Relaxed structures: La0.5Y0.5Al0.75Sc0.25O3/KTaO3 on SrTiO3(001)

Each layer is strained to the substrate's lattice, and an alloy is one ordered cell. In a superlattice, the layers' middles were held while the interfaces relaxed.

Bulk La0.5Y0.5Al0.75Sc0.25O3, strained in its (001) plane, started from a⁻a⁻c⁻ tilts (La0.5Y0.5Al0.75Sc0.25O3), relaxed in r2SCAN:
{"group": "P-1", "cell": {"a": 5.524, "b": 5.524, "c": 7.512, "alpha": 90.09, "beta": 90.18, "gamma": 90.0}, "sites": [["Al", "1a", 0, 0, 0], ["Al", "1b", 0, 0, 0.5], ["Al", "1e", 0.5, 0.5, 0], ["La", "2i", 0.4943, 0.9692, 0.2453], ["O", "2i", 0.0706, 0.965, 0.7537], ["O", "2i", 0.1887, 0.71, 0.4544], ["O", "2i", 0.2146, 0.7152, 0.0463], ["O", "2i", 0.2725, 0.2241, 0.0391], ["O", "2i", 0.2779, 0.1981, 0.4638], ["O", "2i", 0.4094, 0.4955, 0.7644], ["Sc", "1h", 0.5, 0.5, 0.5], ["Y", "2i", 0.0047, 0.4512, 0.2444]]}

A superlattice of the two layers (10 Al, 11 K, 7 La, 72 O, 3 Sc, 11 Ta and 6 Y atoms), relaxed in r2SCAN:
120
Lattice="5.524 0 0 0 5.524 0 0.0765 -0.037 46.5324" pbc="T T T"
O 4.18 1.454 0.02
Ta 5.487 0.031 0.129
Al 2.786 2.807 0.09
O 4.097 4.195 0.144
O 0.111 0.038 2.028
K 2.769 0.02 2.03
O 2.69 2.752 2.004
K 5.524 2.786 2.013
Ta 2.759 2.772 3.938
O 4.153 1.386 3.997
O 1.384 4.159 4.046
O 4.154 4.159 3.983
Ta 0.009 0.013 4.091
O 1.381 1.389 4.066
K 2.766 0.005 6.035
O 5.511 0.001 6.041
O 2.778 2.77 6.044
K 5.525 2.768 6.035
Ta 5.524 0 8.043
O 1.379 1.383 8.043
O 4.141 1.379 8.044
Ta 2.762 2.762 8.043
O 1.383 4.145 8.043
O 4.145 4.141 8.044
K 2.762 0 10.054
O 5.525 0 10.054
O 2.761 2.762 10.054
K 5.524 2.762 10.054
Ta 5.524 0 12.065
O 1.379 1.383 12.066
O 4.141 1.379 12.064
Ta 2.762 2.762 12.065
O 1.383 4.145 12.066
O 4.145 4.141 12.064
K 2.762 0 14.076
O 5.523 0 14.076
O 2.763 2.762 14.076
K 5.524 2.762 14.076
Ta 5.526 -0.004 16.082
O 1.386 1.372 16.073
O 4.147 1.382 16.101
Ta 2.759 2.758 16.078
O 1.375 4.134 16.079
O 4.139 4.142 16.097
O 0.033 0 18.099
K 2.763 -0.012 18.068
K 5.525 2.747 18.069
O 2.723 2.758 18.099
O 4.272 4.01 20.036
Ta 5.52 -0.008 20.124
O 3.982 1.211 20.105
Ta 2.777 2.757 20.116
O 1.279 1.477 20.179
O 1.552 4.305 20.229
O 2.882 2.778 22.064
O 5.356 5.498 22.069
K 5.532 2.755 22.202
La 2.793 -0.017 22.326
O 1.488 1.279 23.805
O 1.44 4.185 23.878
Al 2.737 2.74 23.987
Al 0.057 5.489 24.026
O 4.165 1.379 24.185
O 4.151 4.157 24.2
Y 5.559 2.537 25.807
O 2.339 2.718 25.788
La 2.771 5.449 25.826
O 0.321 0.207 25.88
O 4.539 3.885 27.401
O 3.97 1.063 27.538
Al 5.531 0.006 27.757
Sc 2.801 2.78 27.753
O 1.576 4.452 27.991
O 1.047 1.619 28.084
La 2.751 0.175 29.659
O 3.286 2.737 29.744
Y 0.05 3.023 29.66
O 5.167 5.314 29.658
O 1.214 1.56 31.161
O 1.534 4.272 31.216
Al 5.553 -0.014 31.509
Al 2.791 2.748 31.509
O 4.049 1.223 31.803
O 4.369 3.936 31.857
Y 5.533 2.475 33.345
O 2.296 2.77 33.279
O 0.425 0.176 33.359
La 2.828 5.336 33.351
O 4.522 3.902 34.922
O 4.029 1.075 34.993
Al 5.565 -0.02 35.265
Sc 2.803 2.742 35.265
O 1.577 4.409 35.537
O 1.084 1.582 35.607
La 2.778 0.148 37.178
Y 0.073 3.009 37.185
O 5.181 5.308 37.171
O 3.31 2.714 37.251
O 1.236 1.546 38.674
O 1.552 4.258 38.74
Al 5.575 -0.021 39.012
Al 2.818 2.73 39.017
O 4.075 1.215 39.31
O 4.389 3.927 39.37
Y 5.568 2.473 40.836
O 2.329 2.737 40.786
O 0.428 0.174 40.867
La 2.857 5.314 40.862
O 4.581 3.843 42.444
O 4.018 1.014 42.573
Al 0.083 5.474 42.737
Sc 2.801 2.704 42.78
O 1.657 4.44 42.974
O 1.065 1.593 43.12
O 5.304 5.269 44.611
La 2.832 0.026 44.712
O 3.233 2.806 44.746
Y 5.528 2.906 44.687
O 1.47 1.384 46.279
O 1.438 4.067 46.324
